Relaxed structures from a DFT study of the aqueous cleavage of the Si-O bond of Si(OH)3-OGe(OH)3 (a cluster model of SiGe's oxide) by OH⁻; 3 further explicit waters

They can include metastable forms and fragments. Learned potentials proposed many of the starting structures.

The reactants' complex (1 Ge, 13 H, 11 O and 1 Si atoms, charge -1, singlet), relaxed in B3LYP-D4 in a continuum of water:
26
pbc="F F F"
O -2.915 -0.337 0.701
Ge -1.531 -1.346 0.201
O -0.876 -1.036 -1.36
O -2.22 -2.983 0.446
O -0.288 -1.167 1.496
Si 1.044 -0.269 1.76
O 1.421 -0.325 3.356
O 0.771 1.318 1.457
O 2.312 -0.823 0.892
O 1.687 -1.438 -1.627
O 1.593 2.24 -0.905
O -1.788 2.178 0.566
O -0.787 1.497 -1.95
H -2.633 0.613 0.7
H 0.681 -1.331 -1.555
H -1.697 -3.667 -0.002
H 0.778 1.985 -1.411
H 1.151 1.681 0.606
H 2.136 -1.089 -0.055
H 1.48 -1.195 3.779
H 2.303 1.692 -1.274
H 1.832 -2.371 -1.841
H -0.957 1.941 1.031
H -1.54 2.087 -0.381
H -1.104 1.649 -2.852
H -0.853 0.497 -1.777

The products' complex (1 Ge, 13 H, 11 O and 1 Si atoms, charge -1, singlet), relaxed in B3LYP-D4 in a continuum of water:
26
pbc="F F F"
O -1.552 3.365 -1.823
Ge -1.064 1.869 -0.994
O -1.858 0.497 -1.798
O 0.71 1.676 -1.047
O -1.576 2.107 0.673
Si 0.887 -0.048 2.227
O 1.737 1.152 1.46
O 1.574 -1.519 1.909
O 1.261 0.113 3.836
O -1.643 -1.503 0.037
O 1.572 -0.505 -2.342
O -0.667 0.019 1.877
O 0.784 -2.446 -0.589
H -1.218 3.413 -2.733
H -1.852 -0.294 -1.196
H 1.404 1.392 0.563
H 0.998 0.875 -1.572
H 1.364 -1.913 1.032
H 0.994 0.942 4.259
H -0.18 -2.266 -0.426
H 1.105 -0.642 -3.18
H -2.398 -2.011 0.367
H -1.236 1.313 1.225
H -1.298 -0.939 0.817
H 0.853 -3.386 -0.815
H 1.296 -1.262 -1.767

An intermediate (1 Ge, 13 H, 11 O and 1 Si atoms, charge -1, singlet), relaxed in B3LYP-D4 in a continuum of water:
26
pbc="F F F"
O -1.049 1.081 2.025
Ge 0.315 1.56 0.953
O 0.27 3.311 0.614
O 1.786 1.406 1.92
O 0.391 0.569 -0.49
Si -1.012 0.054 -1.492
O -0.897 -1.489 -0.778
O -0.098 0.332 -2.886
O -1.929 1.238 -0.693
O -2.412 -0.372 -2.458
O -0.498 -1.75 1.93
O 2.578 -1.008 -0.695
O 2.249 -1.288 2.057
H -1.849 1.056 1.467
H -0.479 3.542 0.041
H 2.017 0.447 2.049
H -1.591 -2.084 -1.096
H 0.801 0.628 -2.684
H -2.846 1.291 -0.998
H -2.197 -0.874 -3.255
H -0.626 -1.716 0.95
H -0.774 -0.855 2.21
H 2.305 -1.787 -1.201
H 1.77 -0.43 -0.659
H 2.481 -1.326 1.1
H 1.293 -1.537 2.07
